Relaxed structures from a DFT study of these cases:
- an O vacancy near the interface of amorphous Al2O3 on amorphous In3GaZn2O8
- an O vacancy with 2 N in place of 2 O beside it near the interface of amorphous Al2O3 on amorphous In3GaZn2O8

They can include metastable forms and reference structures, such as a clean host or a free molecule. Learned potentials proposed many of the starting structures, and made any amorphous part.

A periodic cell (Al52Ga10In30N2O155Zn20), relaxed in r2SCAN:
269
Lattice="11 0 0 0 11 0 0 0 26.1985" pbc="T T T"
O 0.974 4.918 0.005
O 7.552 9.446 0.247
O 0.376 10.133 0.191
In 8.29 3.484 0.337
O 5.581 7.078 0.609
In 2.571 3.65 0.682
Zn 6.907 0.199 0.833
Zn 3.621 0.306 0.769
O 9.195 5.179 1.012
Ga 5.731 5.187 1.064
In 3.506 7.414 1.11
In 9.413 9.209 1.121
O 5.983 3.142 1.167
O 1.366 7.809 1.176
In 10.948 6.261 1.312
O 3.85 5.163 1.426
Zn 0.044 2.329 1.587
O 9.185 2.252 1.715
O 3.323 9.632 1.705
O 3.37 1.955 1.871
Zn 1.388 9.797 1.956
O 9.365 7.514 2.383
O 5.849 0.065 2.451
O 1.327 3.437 2.548
O 0.873 0.714 2.596
O 8.832 10.588 2.583
Zn 8.435 5.665 2.734
In 5.31 2.08 2.826
O 6.508 5.566 2.772
O 3.976 7.209 3.163
Ga 2.259 1.733 3.444
Zn 4.092 5.128 3.433
Ga 10.327 0.083 3.543
Zn 8.855 2.7 3.543
O 0.515 6.426 3.501
O 0.164 9.38 3.543
In 4.291 9.504 3.554
O 7.147 1.956 3.937
O 9.434 4.475 4.012
Ga 10.148 7.679 4.084
O 3.513 0.438 4.217
Zn 2.269 7.066 4.151
O 6.128 8.907 4.246
In 7.252 10.689 4.156
O 4.651 3.471 4.251
In 0.617 4.378 4.329
In 6.355 6.842 4.542
O 10.065 1.503 4.641
O 2.597 5.271 4.825
O 8.489 7.085 4.972
O 1.756 2.522 5.086
O 2.9 8.664 5.105
Zn 1.152 9.455 5.222
O 8.831 10.159 5.558
In 6.339 2.816 5.669
O 6.837 4.913 5.687
O 10.825 8.066 5.826
O 6.281 0.492 5.938
Zn 4.242 0.507 5.996
In 8.921 4.963 6.076
In 3.132 3.851 6.19
O 0.053 4.79 6.309
O 5.169 6.854 6.266
In 9.285 1.003 6.523
Zn 1.246 1.553 6.749
O 4.519 2.351 6.684
O 8.251 2.877 6.718
O 1.225 10.616 6.692
In 8.801 8.39 6.78
Zn 0.33 6.53 7.04
In 3.769 8.13 6.979
Zn 5.931 5.453 7.383
O 4.314 10.169 7.468
O 9.346 6.482 7.615
O 1.689 7.712 7.834
O 2.131 2.9 7.905
O 4.116 4.773 7.941
In 6.442 10.698 7.894
O 10.707 1.514 7.977
O 7.076 8.678 7.966
Ga 0.847 9.442 8.017
O 8.34 0.459 8.329
O 10.08 9.244 8.631
In 4.156 2.582 8.763
O 7.032 4.745 8.797
O 6.068 1.645 8.935
In 7.919 2.784 8.851
O 4.189 7.839 9.078
Zn 8.757 5.594 9.24
In 0.548 3.008 9.325
O 9.662 3.898 9.554
O 1.675 9.739 9.637
In 3.791 10.02 9.574
In 9.796 0.292 9.84
O 3.432 1.012 9.841
In 3.824 5.633 9.782
In 6.289 7.933 9.788
Zn 1.807 7.852 9.989
Ga 9.77 8.258 10.213
O 5.844 9.99 10.267
O 0.055 6.985 10.405
O 8.242 7.224 10.372
O 4.593 3.624 10.561
O 1.973 4.179 10.572
O 0.319 1.38 10.672
O 8.234 1.609 10.737
Zn 6.319 1.034 10.759
O 5.498 6.321 10.937
Zn 2.038 0.622 11.089
O 2.662 6.688 11.242
O 9.77 9.685 11.396
Zn 5.991 4.448 11.654
In 0.832 5.569 11.697
O 3.205 10.038 11.833
Ga 3.247 3.438 11.886
Zn 8.074 6.424 12.195
In 8.989 2.753 12.27
Zn 5.138 10.095 12.305
O 5.54 0.984 12.494
O 2.43 1.964 12.541
O 10.665 3.987 12.456
N 7.676 4.605 12.499
In 4.246 6.707 12.732
O 4.229 4.621 12.92
O 5.602 8.338 12.9
Ga 9.898 9.209 13.211
O 8.548 7.888 13.327
O 10.2 1.323 13.375
Ga 0.995 1.621 13.635
O 0.561 8.495 13.608
In 2.455 9.495 13.647
O 0.918 5.741 13.813
Ga 6.236 1.401 14.12
O 3.018 7.536 14.14
Al 10.965 4.333 14.157
N 7.763 2.447 14.291
Al 7.801 4.3 14.32
O 1.471 0.095 14.549
In 6.941 8.563 14.487
O 0.933 3.045 14.804
Al 0.927 7.171 14.802
O 9.416 10.012 14.833
O 6.434 10.574 14.752
O 9.456 4.747 14.948
In 9.198 1.146 15.284
O 7.198 5.675 15.332
O 10.298 7.303 15.671
O 3.07 9.424 15.763
O 5.317 1.593 15.871
O 4.042 5.865 16.021
Al 8.906 6.212 16.003
Al 3.552 7.65 15.967
O 5.624 7.737 15.953
Al 9.83 8.949 16.207
O 1.841 6.858 16.277
Al 1.836 10.587 16.262
Al 6.186 0.117 16.429
Al 5.724 5.873 16.408
O 2.96 3.518 16.451
O 8.172 8.207 16.549
Al 1.248 2.728 16.569
O 10.395 2.137 16.742
Al 2.488 5.216 16.707
O 7.889 0.37 16.888
O 2 1.177 16.931
Al 4.538 2.868 16.893
O 0.304 9.753 16.922
O 5.76 4.168 17.162
O 0.594 4.347 17.162
O 5.532 9.844 17.428
Al 9.815 3.658 17.488
O 8.87 5.213 17.485
Al 6.588 8.262 17.475
O 8.062 2.918 17.875
O 3.817 7.808 17.899
O 6.597 6.414 17.98
Al 7.269 4.488 18.095
O 2.601 10.304 18.257
Al 7.959 1.268 18.402
O 4.248 1.994 18.405
Al 4.095 9.447 18.368
O 2.549 5.345 18.49
Al 2.552 1.174 18.723
Al 0.83 9.66 18.675
O 1.438 2.611 18.894
Al 2.684 7.002 18.975
Al 1.106 4.426 19.094
O 6.494 0.621 19.185
O 1.315 8.049 19.202
O 6.874 8.57 19.23
O 10.174 3.537 19.289
O 10.145 9.124 19.292
O 9.339 0.939 19.448
O 0.02 5.791 19.521
O 0.774 0.232 19.608
Al 10.899 1.899 19.604
Al 7.22 6.835 19.706
Al 5.083 1.566 19.936
O 7.505 4.789 19.874
Al 10.666 7.484 19.964
Al 9.436 5.08 20.079
O 8.916 6.852 20.13
O 4.558 9.402 20.155
Al 6.407 10.011 20.297
Al 9.5 10.387 20.294
O 3.38 0.925 20.408
O 3.423 6.835 20.569
O 5.915 2.875 20.927
O 1.816 4.365 20.944
O 5.921 6.428 20.871
O 7.989 10.22 21.101
O 0.429 1.933 21.346
Al 6.118 4.679 21.304
Al 4.821 7.803 21.302
O 5.586 0.395 21.408
Al 0.953 0.216 21.501
Al 3.806 10.526 21.495
Al 2.957 5.529 21.648
O 2.098 9.865 21.581
O 0.186 7.449 21.673
O 9.804 4.685 21.782
O 10.423 10.405 21.776
O 6.184 8.789 21.964
Al 1.394 3.125 22.127
O 4.369 4.582 22.191
Al 6.444 1.743 22.256
Al 1.736 8.182 22.419
Al 0.191 5.782 22.616
O 3.652 8.306 22.608
O 8.138 2.164 22.71
Al 7.586 9.508 22.66
O 7.178 4.797 22.817
O 1.962 6.348 22.847
Al 8.738 3.892 22.947
O 2.799 2.401 22.979
O 3.992 10.912 23.319
O 0.746 4.087 23.403
O 1.022 0.437 23.465
Al 4.141 3.419 23.52
O 9.006 8.851 23.493
Al 10.466 9.971 23.458
O 7.054 10.966 23.649
O 5.588 2.393 23.68
Al 2.668 0.878 23.898
O 0.775 8.823 23.898
O 10.162 5.984 24.029
O 5.024 6.388 24.062
Al 8.358 1.204 24.238
Al 6.565 5.703 24.243
Al 4.14 7.841 24.22
Al 5.401 10.719 24.376
Al 9.297 7.378 24.499
O 9.809 0.273 24.57
O 9.309 3.506 24.592
O 5.383 9.022 24.837
O 7.588 7.047 24.854
Al 0.008 4.02 24.986
Al 0.517 0.67 25.332
O 3.994 3.37 25.297
O 2.823 8.009 25.358
O 2.344 0.7 25.577
Al 5.672 2.568 25.604
O 6.56 4.527 25.565
O 7.449 1.734 25.657
Al 1.056 8.482 25.656
O 5.188 0.724 25.821
O 0.39 2.39 25.829
Al 6.56 8.143 25.843
O 10.261 7.845 25.905

A periodic cell (Al52Ga10In30N2O155Zn20, charge +2), relaxed in r2SCAN:
269
Lattice="11 0 0 0 11 0 0 0 26.1985" pbc="T T T"
O 0.319 10.055 0.221
O 7.529 9.463 0.272
In 8.216 3.518 0.391
O 5.421 7.116 0.389
In 2.535 3.713 0.618
Zn 3.606 0.314 0.74
Zn 6.915 0.241 0.775
O 9.167 5.198 0.979
Ga 5.691 5.271 0.984
O 6.01 3.228 1.114
In 3.417 7.427 1.117
In 9.392 9.102 1.095
O 1.287 7.719 1.17
O 3.827 5.191 1.4
In 0.056 6.011 1.42
Zn 0.043 2.396 1.624
O 9.177 2.234 1.687
O 3.267 9.655 1.722
O 3.297 2.017 1.883
Zn 1.333 9.716 1.96
O 1.02 3.961 2.268
O 5.845 0.117 2.405
O 9.432 7.475 2.413
O 0.863 0.777 2.566
O 8.857 10.517 2.581
O 6.485 5.696 2.682
Zn 8.423 5.722 2.703
In 5.348 2.129 2.751
O 3.95 7.24 3.154
Zn 4.119 5.159 3.397
Ga 10.328 0.084 3.522
Ga 2.348 1.534 3.453
Zn 8.878 2.719 3.515
In 4.278 9.453 3.549
O 0.557 6.493 3.624
O 0.232 9.422 3.627
O 7.165 1.962 3.919
O 9.42 4.506 3.998
Ga 10.182 7.72 4.119
In 7.262 10.697 4.125
O 4.709 3.499 4.185
O 6.144 8.925 4.197
O 3.538 0.353 4.265
In 0.635 4.418 4.315
Zn 2.309 7.096 4.267
O 10.047 1.504 4.614
In 6.388 6.883 4.55
O 2.652 5.269 4.814
O 1.774 2.56 4.878
O 8.516 7.117 5.011
O 2.948 8.688 5.198
Zn 1.182 9.46 5.348
In 6.326 2.856 5.614
O 8.832 10.155 5.568
O 6.832 4.971 5.663
O 10.826 8.089 5.906
Zn 4.313 0.496 6.019
O 6.349 0.494 5.979
In 8.938 5.002 6.044
In 3.154 3.86 6.163
O 0.083 4.807 6.32
O 5.173 6.922 6.274
In 9.144 1.032 6.468
Zn 1.182 1.549 6.489
O 4.529 2.362 6.615
O 8.15 2.949 6.761
In 8.845 8.4 6.827
O 1.237 10.62 6.83
Zn 0.365 6.548 7.058
In 3.859 8.229 7.089
Zn 5.861 5.453 7.309
O 10.651 1.795 7.591
O 4.294 10.292 7.593
O 2.124 2.823 7.715
O 9.337 6.43 7.658
O 1.75 7.756 7.864
O 7.152 8.758 8
In 6.414 10.767 7.998
O 4.171 4.697 8.078
Ga 0.872 9.461 8.176
O 8.336 0.543 8.386
In 4.009 2.533 8.691
O 10.129 9.165 8.819
In 7.792 2.755 8.857
O 6.824 4.828 8.943
O 5.948 1.687 8.953
In 0.398 3.009 9.036
O 4.34 7.993 9.193
Zn 8.651 5.587 9.261
O 9.49 3.843 9.683
Zn 2.247 7.521 9.799
O 1.737 9.701 9.8
In 3.853 10.101 9.756
In 6.52 8.1 9.865
O 3.221 1.105 10.032
In 4.81 5.223 10.037
In 9.291 0.039 10.139
O 5.969 10.124 10.246
O 1.796 3.675 10.425
Ga 10.117 8.03 10.36
O 10.802 1.408 10.497
O 8.466 7.155 10.465
O 0.514 6.898 10.61
Zn 1.45 0.444 10.711
O 4.655 3.261 10.711
O 7.99 1.661 10.889
Zn 6.029 1.806 10.987
O 3.186 6.318 11.024
O 5.975 6.511 11.225
Ga 3.03 2.687 11.542
O 9.83 9.488 11.551
In 9.438 2.887 11.786
In 1.468 5.295 11.778
O 3.579 9.456 11.902
Zn 7.774 6.295 12.203
Zn 5.409 10.334 12.249
In 4.423 7.461 12.341
O 2.105 1.28 12.368
O 10.814 4.259 12.551
O 5.271 1.17 12.667
O 3.058 4.109 12.755
N 8.174 4.418 12.764
O 6.096 8.675 12.796
Ga 9.874 8.87 13.323
O 10.092 1.545 13.407
O 8.541 7.574 13.538
In 2.424 9.452 13.648
Ga 0.91 1.42 13.716
O 0.588 8.282 13.722
O 3.327 7.537 14.033
Ga 5.995 1.418 14.317
Al 0.071 4.226 14.287
O 1.198 5.556 14.311
N 7.452 2.585 14.472
Zn 3.085 4.425 14.537
Al 8.041 4.294 14.587
In 7.064 8.77 14.595
O 1.282 10.892 14.625
O 1.121 2.902 14.785
O 9.327 9.912 14.807
Al 0.798 7.093 15.038
O 6.428 10.716 15.001
In 9.137 1.18 15.239
O 9.647 4.404 15.325
O 7.317 5.657 15.482
O 3.125 9.431 15.714
O 4.01 5.798 15.876
O 10.241 7.34 15.884
Al 3.641 7.684 15.875
O 5.633 7.711 15.931
O 5.224 1.644 16.043
Al 8.739 6.502 16.338
Al 9.802 9.061 16.325
Al 1.881 10.537 16.323
O 2.993 3.621 16.373
Al 5.708 5.871 16.4
O 1.939 7.027 16.354
Al 1.273 2.672 16.637
O 10.468 2.136 16.708
O 8.127 8.269 16.679
Al 6.228 0.297 16.796
Al 2.357 5.329 16.833
O 8.077 0.372 16.878
O 2.129 1.165 16.891
Al 4.509 2.922 17.045
O 0.311 9.768 16.966
O 0.705 4.42 17.083
Al 9.872 3.803 17.224
O 5.717 4.217 17.208
O 8.147 3.049 17.544
Al 6.462 8.254 17.534
O 5.532 9.838 17.491
O 8.937 5.358 17.659
O 3.928 7.75 17.935
O 6.605 6.407 17.954
Al 7.287 4.52 18.054
O 2.59 10.257 18.216
Al 8.064 1.465 18.275
Al 4.09 9.419 18.407
O 4.061 2.175 18.543
O 6.378 1.085 18.601
O 2.586 5.373 18.567
Al 0.859 9.634 18.712
Al 2.516 1.152 18.769
O 1.405 2.625 18.763
O 10.177 3.56 19.111
Al 1.113 4.426 19.132
Al 2.809 7.019 19.119
O 1.383 8.036 19.27
O 6.784 8.489 19.273
O 10.165 9.127 19.276
O 9.274 0.981 19.447
O 0.769 0.274 19.524
Al 10.85 1.929 19.499
O 0.056 5.808 19.491
Al 7.199 6.788 19.721
O 7.494 4.723 19.823
Al 5.095 1.576 19.887
Al 9.432 5.074 19.908
Al 10.653 7.477 19.951
O 8.906 6.839 20.056
O 4.487 9.406 20.15
Al 9.415 10.379 20.241
O 3.366 0.835 20.423
Al 6.269 9.717 20.481
O 3.493 6.767 20.733
O 5.898 2.854 20.947
O 1.804 4.305 20.925
O 5.977 6.344 20.925
O 7.939 10.042 21.024
O 5.81 0.4 21.122
O 0.373 1.952 21.245
Al 6.17 4.596 21.29
Al 0.853 0.239 21.442
Al 3.622 10.334 21.448
O 1.9 9.815 21.489
O 9.818 4.658 21.607
Al 2.892 5.451 21.714
O 0.071 7.462 21.678
O 10.304 10.479 21.744
Al 4.883 7.465 21.806
Al 1.303 3.1 22.105
O 6.135 8.762 22.068
Al 6.552 1.671 22.219
O 4.331 4.552 22.267
Al 1.619 8.172 22.409
Al 0.051 5.776 22.527
O 3.513 8.463 22.624
O 8.179 2.315 22.672
Al 7.579 9.571 22.683
O 7.164 4.84 22.816
O 1.833 6.325 22.827
O 2.69 2.389 22.989
Al 8.819 4.127 22.979
O 4.004 10.972 23.166
O 0.591 4.064 23.345
O 0.966 0.419 23.392
Al 10.423 10.028 23.433
O 7.032 0.09 23.512
Al 4.111 3.299 23.474
O 8.971 8.906 23.517
O 5.554 2.279 23.637
O 5.052 6.729 23.584
Al 2.616 0.814 23.814
O 9.733 5.869 23.766
O 0.705 8.834 23.888
Al 6.465 5.814 24.131
Al 8.549 1.54 24.249
Al 4.066 8.065 24.245
Al 5.4 10.907 24.286
Al 9.187 7.367 24.437
O 9.818 0.342 24.589
O 9.328 3.347 24.616
O 7.463 7.139 24.805
O 5.324 9.203 24.837
Al 0.053 3.832 24.98
O 3.969 3.357 25.256
Al 0.523 0.585 25.368
O 2.751 8.002 25.362
O 2.346 0.514 25.491
O 6.416 4.638 25.459
O 7.427 1.803 25.619
Al 5.66 2.605 25.551
Al 0.954 8.395 25.639
O 5.165 0.791 25.818
O 10.209 7.74 25.817
Al 6.488 8.256 25.802
O 0.51 2.318 25.865
O 0.977 4.954 25.977

A periodic cell (Al52Ga10In30N2O155Zn20, charge +2), relaxed in r2SCAN:
269
Lattice="11 0 0 0 11 0 0 0 26.1985" pbc="T T T"
O 0.975 4.924 0.014
O 7.552 9.449 0.248
O 0.38 10.135 0.197
In 8.296 3.505 0.316
O 5.588 7.076 0.627
In 2.568 3.65 0.664
Zn 6.902 0.195 0.84
Zn 3.623 0.306 0.766
Ga 5.722 5.181 1.066
O 9.199 5.177 1.055
In 3.515 7.421 1.127
In 9.422 9.238 1.094
O 5.97 3.146 1.168
O 1.375 7.816 1.2
In 10.945 6.276 1.308
O 3.837 5.166 1.431
Zn 0.048 2.349 1.58
O 9.189 2.293 1.724
O 3.306 9.638 1.715
O 3.343 1.96 1.867
Zn 1.37 9.807 1.969
O 9.347 7.545 2.363
O 5.816 0.08 2.455
O 0.838 0.729 2.595
O 1.313 3.452 2.578
O 8.799 10.628 2.552
Zn 8.404 5.717 2.737
In 5.28 2.097 2.812
O 6.484 5.555 2.785
O 3.978 7.207 3.2
Ga 2.218 1.761 3.434
Zn 4.021 5.112 3.422
Ga 10.284 0.115 3.532
Zn 8.816 2.741 3.531
O 0.477 6.442 3.516
O 0.127 9.41 3.559
In 4.242 9.542 3.567
O 7.118 1.985 3.944
O 9.389 4.502 4.041
Zn 2.239 7.079 4.145
Ga 10.116 7.705 4.061
In 7.202 10.71 4.131
O 3.448 0.458 4.231
O 4.588 3.462 4.263
O 6.067 8.942 4.287
In 0.558 4.402 4.353
In 6.248 6.868 4.5
O 10.039 1.547 4.633
O 2.54 5.279 4.827
O 8.423 7.097 4.93
O 1.695 2.531 5.096
O 2.823 8.692 5.104
Zn 1.072 9.483 5.261
O 8.796 10.208 5.51
In 6.261 2.837 5.656
O 6.739 4.957 5.69
O 10.753 8.085 5.826
O 6.204 0.518 5.922
Zn 4.162 0.517 6.008
In 8.844 5.026 6.066
In 3.078 3.836 6.159
O 5.066 6.9 6.258
O 10.993 4.816 6.373
In 9.16 1.073 6.464
Zn 1.163 1.54 6.698
O 4.451 2.355 6.708
O 8.161 2.949 6.73
In 8.726 8.425 6.695
O 1.23 10.617 6.754
In 3.678 8.216 6.974
Zn 0.248 6.588 7.07
Zn 5.8 5.488 7.335
O 9.25 6.546 7.605
O 4.211 10.23 7.554
O 6.998 8.71 7.838
O 10.621 1.51 7.932
O 2.044 2.872 7.913
O 4.015 4.771 7.908
O 1.579 7.796 7.922
In 6.327 10.722 7.88
Ga 0.786 9.521 8.115
O 8.203 0.535 8.253
O 9.999 9.32 8.692
In 4.04 2.551 8.77
In 7.769 2.853 8.848
O 6.9 4.833 8.765
O 5.959 1.685 8.969
O 4.106 7.851 9.034
In 0.344 3.159 9.132
Zn 8.621 5.697 9.223
O 9.499 3.996 9.516
In 6.21 7.9 9.593
In 9.631 0.284 9.727
In 3.69 5.672 9.704
In 3.757 9.971 9.747
O 1.581 9.853 9.792
O 3.385 0.982 9.956
Zn 1.646 7.915 10.058
O 5.888 9.965 10.194
Ga 9.64 8.319 10.284
O 10.906 7.027 10.426
O 8.102 7.294 10.369
O 4.458 3.649 10.545
O 1.762 4.15 10.54
O 8.124 1.631 10.708
O 10.956 1.595 10.65
Zn 1.704 0.894 10.759
Zn 6.215 1.043 10.761
O 5.377 6.347 10.838
O 2.514 6.639 11.16
O 9.714 9.765 11.434
Zn 5.745 4.495 11.737
In 0.655 5.566 11.667
Ga 3.069 3.481 11.825
O 3.646 9.314 11.878
In 9.303 2.347 12.21
Zn 7.597 6.763 12.242
Zn 5.505 9.846 12.29
O 2.324 1.92 12.391
O 5.593 0.782 12.518
O 10.441 4.026 12.524
N 7.331 4.892 12.635
In 4.168 6.903 12.553
O 4.046 4.711 12.829
O 6.025 8.043 12.875
Ga 9.991 9.246 13.244
O 10.39 1.071 13.449
O 8.715 7.879 13.375
O 0.668 8.539 13.612
In 2.603 9.488 13.642
Ga 1.149 1.553 13.738
O 0.908 5.728 13.758
Ga 6.341 1.33 14.085
N 7.903 2.409 14.126
O 3.084 7.495 14.148
Al 10.985 4.32 14.187
Al 7.894 4.281 14.312
O 1.725 0.07 14.581
In 7.16 8.538 14.619
O 0.987 3.032 14.793
Al 1.012 7.157 14.768
O 6.512 10.523 14.76
O 9.467 9.971 14.907
O 9.506 4.69 15.027
In 9.279 1.097 15.336
O 7.287 5.63 15.372
O 10.387 7.267 15.676
O 5.425 1.599 15.818
O 3.223 9.382 15.764
O 4.122 5.838 16.042
Al 3.646 7.61 15.974
O 5.726 7.711 15.974
Al 8.992 6.189 16.052
O 1.916 6.829 16.248
Al 9.948 8.9 16.254
Al 1.999 10.532 16.318
Al 6.233 0.101 16.431
O 3.025 3.499 16.436
Al 5.801 5.85 16.424
Al 1.319 2.717 16.604
O 8.272 8.162 16.607
O 10.463 2.126 16.742
Al 2.56 5.2 16.71
O 7.931 0.39 16.88
O 2.068 1.157 16.921
Al 4.61 2.853 16.877
O 0.422 9.718 16.916
O 0.649 4.343 17.147
O 5.831 4.142 17.169
O 5.61 9.824 17.441
Al 9.878 3.655 17.488
O 8.946 5.216 17.542
Al 6.652 8.229 17.514
O 8.132 2.914 17.863
O 3.887 7.78 17.908
O 6.656 6.387 18.007
Al 7.329 4.479 18.118
O 2.679 10.279 18.225
Al 8.01 1.268 18.413
O 4.319 1.955 18.372
Al 4.172 9.418 18.378
O 2.6 5.33 18.491
Al 2.612 1.157 18.718
Al 0.897 9.646 18.68
O 1.495 2.602 18.852
Al 2.745 6.985 18.983
Al 1.162 4.412 19.101
O 6.555 0.611 19.19
O 1.373 8.034 19.207
O 10.243 3.525 19.288
O 6.926 8.55 19.258
O 10.198 9.117 19.267
O 9.402 0.916 19.432
O 0.08 5.781 19.538
O 0.859 0.226 19.584
Al 10.959 1.881 19.587
Al 7.27 6.815 19.738
Al 5.138 1.556 19.926
O 7.56 4.772 19.896
Al 10.713 7.479 19.953
Al 9.483 5.063 20.082
O 8.975 6.841 20.136
O 4.604 9.389 20.163
Al 6.45 9.996 20.317
Al 9.532 10.363 20.287
O 3.436 0.92 20.388
O 3.474 6.818 20.576
O 5.95 2.866 20.926
O 1.858 4.341 20.935
O 5.967 6.414 20.893
O 8.033 10.212 21.114
O 0.478 1.918 21.325
Al 6.149 4.665 21.319
Al 4.862 7.788 21.325
O 5.627 0.387 21.408
Al 0.997 0.203 21.489
Al 3.855 10.53 21.491
Al 2.994 5.51 21.642
O 2.149 9.861 21.576
O 0.224 7.445 21.671
O 9.84 4.672 21.788
O 10.477 10.375 21.752
O 6.219 8.784 21.978
Al 1.424 3.111 22.127
O 4.399 4.568 22.198
Al 6.469 1.739 22.264
Al 1.78 8.189 22.428
Al 0.212 5.763 22.623
O 3.679 8.284 22.623
O 8.163 2.152 22.723
Al 7.621 9.503 22.676
O 7.207 4.786 22.828
O 1.977 6.337 22.823
Al 8.763 3.878 22.948
O 2.824 2.383 22.977
O 4.022 10.903 23.316
O 0.78 4.079 23.403
Al 10.507 9.979 23.449
O 1.037 0.426 23.458
Al 4.161 3.405 23.523
O 9.048 8.85 23.494
O 5.61 2.384 23.687
O 7.075 10.954 23.664
Al 2.688 0.858 23.892
O 0.808 8.82 23.898
O 10.194 5.982 24.037
O 5.046 6.378 24.075
Al 8.369 1.189 24.25
Al 6.591 5.699 24.247
Al 4.16 7.828 24.239
Al 5.42 10.706 24.385
Al 9.321 7.377 24.499
O 9.831 0.272 24.569
O 9.333 3.516 24.599
O 7.612 7.046 24.861
O 5.391 9.013 24.854
Al 0.029 4.029 24.982
Al 0.533 0.672 25.332
O 4.005 3.366 25.298
O 2.834 7.986 25.372
O 2.356 0.683 25.569
Al 5.68 2.557 25.606
O 6.575 4.531 25.576
O 7.465 1.735 25.67
Al 1.074 8.478 25.663
O 5.2 0.717 25.829
O 0.418 2.395 25.835
O 10.283 7.842 25.908
Al 6.572 8.133 25.852
